Relaxed structures: TiN(001) on Sr-ended SrHfO3(101) (orthorhombic perovskite structure)

The metal film is strained to fit the substrate, and the learned potential PET-MAD placed it. DFT then relaxed the substrate's upper half and the film's two nearest planes, with the rest of the film rigid.

The substrate's slab alone (12 Hf, 36 O and 12 Sr atoms), relaxed in r2SCAN+rVV10:
60
Lattice="0 8.1393 0 -8.1563 0 0 0 0 30.3728" pbc="T T F"
O -6.122 2.038 5.5
O -1.865 6.107 5.634
O -4.033 4.129 5.71
O -4.033 8.087 5.711
Hf -6.05 0.064 5.914
Hf -6.05 4.012 5.914
Hf -2.015 4.103 5.939
Hf -2.015 8.111 5.94
O -8.111 0.047 6.132
O -2.011 2.037 6.119
O -8.111 4.029 6.132
O -6.13 6.108 6.062
Sr -4.105 6.106 7.646
Sr -8.143 6.106 7.68
O -5.844 0.319 7.849
Sr -8.049 2.038 7.774
O -5.843 3.756 7.849
Sr -3.907 2.037 7.861
O -2.255 4.36 7.866
O -2.254 7.851 7.866
O -1.764 2.035 9.518
O -5.722 6.105 9.631
O -8.105 4.385 9.659
O -8.106 7.824 9.66
Hf -6.075 0.005 9.916
Hf -1.977 0.008 9.923
Hf -6.074 4.066 9.915
Hf -1.978 4.063 9.923
O -6.416 2.035 10.115
O -4.029 0.301 10.154
O -4.029 3.768 10.154
O -2.215 6.104 10.237
Sr -4.143 6.105 11.829
Sr -0.016 6.105 11.788
O -1.761 0.318 11.938
O -1.758 3.752 11.937
O -6.283 4.37 11.941
O -6.281 7.839 11.941
Sr -8.027 2.034 12.038
Sr -3.909 2.034 11.974
O -5.749 2.034 13.71
O -1.595 6.104 13.741
O -4.021 4.435 13.806
O -4.021 7.773 13.81
Hf -1.988 0.009 14.019
Hf -6.064 4.088 14.027
Hf -1.988 4.058 14.018
Hf -6.064 8.119 14.029
O -8.097 0.362 14.149
O -2.379 2.034 14.21
O -8.096 3.708 14.153
O -6.362 6.104 14.354
Sr -4.003 6.098 15.816
Sr -0.214 6.102 15.84
Sr -7.873 2.032 15.927
Sr -4.138 2.033 15.921
O -5.917 0.331 16.038
O -5.911 3.744 16.038
O -2.083 4.395 16.016
O -2.078 7.818 16.016

The substrate's slab alone (12 Hf, 36 O and 12 Sr atoms), relaxed in r2SCAN+rVV10:
60
Lattice="0 8.1393 0 -8.1563 0 0 0 0 30.3728" pbc="T T F"
O -6.122 2.038 5.5
O -1.865 6.107 5.634
O -4.033 4.129 5.71
O -4.033 8.087 5.711
Hf -6.05 0.064 5.914
Hf -6.05 4.012 5.914
Hf -2.015 4.103 5.939
Hf -2.015 8.111 5.94
O -8.111 0.047 6.132
O -2.011 2.037 6.119
O -8.111 4.029 6.132
O -6.13 6.108 6.062
Sr -4.105 6.106 7.646
Sr -8.143 6.106 7.68
O -5.844 0.319 7.849
Sr -8.049 2.038 7.774
O -5.843 3.756 7.849
Sr -3.907 2.037 7.861
O -2.255 4.36 7.866
O -2.254 7.851 7.866
O -1.764 2.035 9.518
O -5.722 6.105 9.631
O -8.105 4.385 9.659
O -8.106 7.824 9.66
Hf -6.075 0.005 9.916
Hf -1.977 0.008 9.923
Hf -6.074 4.066 9.915
Hf -1.978 4.063 9.923
O -6.416 2.035 10.115
O -4.029 0.301 10.154
O -4.029 3.768 10.154
O -2.215 6.104 10.237
Sr -4.144 6.105 11.825
Sr -0.018 6.105 11.783
O -1.747 0.316 11.934
O -1.747 3.755 11.934
O -6.29 4.372 11.94
O -6.291 7.838 11.941
Sr -3.909 2.035 11.977
Sr -8.016 2.035 12.051
O -5.757 2.035 13.694
O -1.584 6.105 13.735
O -4.02 4.447 13.787
O -4.02 7.763 13.787
Hf -1.986 0.013 14.013
Hf -6.056 4.091 14.028
Hf -1.986 4.058 14.013
Hf -6.056 8.119 14.028
O -8.094 0.373 14.178
O -2.408 2.035 14.175
O -8.094 3.698 14.178
O -6.368 6.105 14.372
Sr -4.003 6.105 15.809
Sr -0.236 6.105 15.838
Sr -4.096 2.036 15.936
O -5.875 0.348 16.026
Sr -7.787 2.035 15.951
O -5.875 3.724 16.026
O -2.112 4.402 16.007
O -2.112 7.808 16.007

The strained film alone (32 N and 32 Ti atoms), relaxed in r2SCAN+rVV10:
64
Lattice="0 8.1393 0 -8.1563 0 0 0 0 30.3728" pbc="T T F"
N -7.626 0.355 18.147
N -3.548 0.355 18.147
N -5.587 2.39 18.147
N -1.509 2.39 18.147
N -7.626 4.425 18.147
N -3.548 4.425 18.147
N -5.587 6.46 18.147
N -1.509 6.46 18.147
Ti -5.587 0.355 18.329
Ti -1.509 0.355 18.329
Ti -7.626 2.39 18.329
Ti -3.548 2.39 18.329
Ti -5.587 4.425 18.329
Ti -1.509 4.425 18.329
Ti -7.626 6.46 18.329
Ti -3.548 6.46 18.329
Ti -7.626 0.356 20.358
N -5.587 0.356 20.371
Ti -3.548 0.356 20.358
N -1.509 0.356 20.371
N -7.626 2.391 20.371
Ti -5.587 2.391 20.358
N -3.548 2.391 20.371
Ti -1.509 2.391 20.358
Ti -7.626 4.426 20.358
N -5.587 4.426 20.371
Ti -3.548 4.426 20.358
N -1.509 4.426 20.371
N -7.626 6.46 20.371
Ti -5.587 6.46 20.358
N -3.548 6.46 20.371
Ti -1.509 6.46 20.358
N -7.627 0.355 22.533
Ti -5.588 0.355 22.533
N -3.549 0.355 22.533
Ti -1.51 0.355 22.533
Ti -7.627 2.39 22.533
N -5.588 2.39 22.533
Ti -3.549 2.39 22.533
N -1.51 2.39 22.533
N -7.627 4.425 22.533
Ti -5.588 4.425 22.533
N -3.549 4.425 22.533
Ti -1.51 4.425 22.533
Ti -7.627 6.46 22.533
N -5.588 6.46 22.533
Ti -3.549 6.46 22.533
N -1.51 6.46 22.533
Ti -7.627 0.355 24.645
N -5.588 0.355 24.645
Ti -3.549 0.355 24.645
N -1.51 0.355 24.645
N -7.627 2.39 24.645
Ti -5.588 2.39 24.645
N -3.549 2.39 24.645
Ti -1.51 2.39 24.645
Ti -7.627 4.425 24.645
N -5.588 4.425 24.645
Ti -3.549 4.425 24.645
N -1.51 4.425 24.645
N -7.627 6.46 24.645
Ti -5.588 6.46 24.645
N -3.549 6.46 24.645
Ti -1.51 6.46 24.645
